Relaxed structures: Ag(111) on MoC(10−10) (tungsten carbide structure)

The metal film is strained to fit the substrate, and the learned potential PET-MAD placed it. DFT then relaxed the substrate's upper half and the film's two nearest planes, with the rest of the film rigid.

The substrate's slab alone (44 C and 44 Mo atoms), relaxed in r2SCAN+rVV10:
88
Lattice="2.906 -8.4446 0 8.7179 5.6298 0 0 0 28.3374" pbc="T T F"
C 2.91 -5.629 5.5
C 5.816 -5.629 5.5
C 2.91 -2.814 5.5
C 5.816 -2.814 5.5
C 8.722 -2.814 5.5
C 0.005 0.001 5.5
C 2.91 0.001 5.5
C 5.816 0.001 5.5
C 8.722 0.001 5.5
C 5.816 2.816 5.5
C 8.722 2.816 5.5
Mo 4.364 -7.036 5.885
Mo 1.458 -4.221 5.885
Mo 4.364 -4.221 5.885
Mo 7.27 -4.221 5.885
Mo 1.458 -1.406 5.885
Mo 4.364 -1.406 5.885
Mo 7.27 -1.406 5.885
Mo 10.176 -1.406 5.885
Mo 4.364 1.409 5.885
Mo 7.27 1.409 5.885
Mo 7.27 4.224 5.885
Mo 2.906 -5.63 8.004
Mo 5.812 -5.63 8.004
Mo 2.906 -2.815 8.004
Mo 5.812 -2.815 8.004
Mo 8.718 -2.815 8.004
Mo 0 0 8.004
Mo 2.906 0 8.004
Mo 5.812 0 8.004
Mo 8.718 0 8.004
Mo 5.812 2.815 8.004
Mo 8.718 2.814 8.004
C 4.359 -7.037 8.832
C 1.453 -4.222 8.832
C 4.359 -4.222 8.832
C 7.265 -4.222 8.832
C 1.453 -1.407 8.832
C 4.359 -1.408 8.832
C 7.265 -1.408 8.832
C 10.171 -1.408 8.832
C 4.359 1.407 8.832
C 7.265 1.407 8.832
C 7.265 4.222 8.832
Mo 4.359 -5.63 10.523
Mo 1.453 -2.816 10.523
Mo 4.359 -2.816 10.523
Mo 7.265 -2.816 10.523
Mo 10.171 -2.816 10.523
Mo 1.453 -0.001 10.523
Mo 4.359 -0.001 10.523
Mo 7.265 -0.001 10.523
Mo 10.171 -0.001 10.523
Mo 4.359 2.814 10.523
Mo 7.265 2.814 10.523
C 2.906 -7.038 11.348
C 2.906 -4.223 11.348
C 5.812 -4.223 11.348
C 8.718 -4.223 11.348
C 2.906 -1.408 11.348
C 5.812 -1.408 11.348
C 8.718 -1.408 11.348
C 2.906 1.407 11.348
C 5.812 1.407 11.348
C 8.718 1.406 11.348
C 8.718 4.221 11.348
Mo 2.906 -5.631 13.058
Mo 5.812 -5.631 13.058
Mo 2.906 -2.816 13.058
Mo 5.812 -2.816 13.058
Mo 8.718 -2.816 13.058
Mo 0 -0.002 13.058
Mo 2.906 -0.001 13.058
Mo 5.812 -0.002 13.058
Mo 8.718 -0.002 13.058
Mo 5.812 2.813 13.058
Mo 8.718 2.813 13.058
C 4.359 -7.039 13.653
C 1.453 -4.224 13.653
C 4.359 -4.224 13.653
C 7.265 -4.224 13.653
C 1.453 -1.409 13.653
C 4.359 -1.409 13.653
C 7.265 -1.409 13.653
C 10.17 -1.409 13.653
C 4.359 1.406 13.653
C 7.265 1.406 13.653
C 7.265 4.221 13.653

The strained film alone (48 Ag atoms), relaxed in r2SCAN+rVV10:
48
Lattice="2.906 -8.4446 0 8.7179 5.6298 0 0 0 28.3374" pbc="T T F"
Ag 2.381 -6.233 16.05
Ag 7.225 -4.825 16.05
Ag 4.319 -4.122 16.05
Ag 1.413 -3.418 16.05
Ag 9.162 -2.714 16.05
Ag 6.256 -2.011 16.05
Ag 3.35 -1.307 16.05
Ag 0.444 -0.603 16.05
Ag 8.193 0.101 16.05
Ag 5.287 0.804 16.05
Ag 2.381 1.508 16.05
Ag 7.224 2.915 16.05
Ag 3.635 -7.359 18.349
Ag 5.572 -5.248 18.349
Ag 2.666 -4.544 18.349
Ag 7.51 -3.137 18.349
Ag 4.605 -2.433 18.349
Ag 1.698 -1.729 18.349
Ag 9.447 -1.025 18.349
Ag 6.541 -0.322 18.349
Ag 3.635 0.382 18.349
Ag 8.478 1.79 18.349
Ag 5.572 2.493 18.349
Ag 7.51 4.604 18.349
Ag 3.92 -5.66 20.641
Ag 8.763 -4.253 20.641
Ag 5.857 -3.549 20.641
Ag 2.951 -2.845 20.641
Ag 10.7 -2.141 20.641
Ag 7.794 -1.438 20.641
Ag 4.888 -0.734 20.641
Ag 1.982 -0.03 20.641
Ag 9.732 0.673 20.641
Ag 6.826 1.377 20.641
Ag 3.92 2.081 20.641
Ag 8.763 3.488 20.641
Ag 5.211 -6.833 22.994
Ag 2.305 -6.129 22.994
Ag 7.149 -4.722 22.994
Ag 4.243 -4.018 22.994
Ag 1.337 -3.314 22.994
Ag 9.086 -2.61 22.994
Ag 6.18 -1.907 22.994
Ag 3.274 -1.203 22.994
Ag 0.368 -0.499 22.994
Ag 8.117 0.204 22.994
Ag 5.211 0.908 22.994
Ag 7.148 3.019 22.994
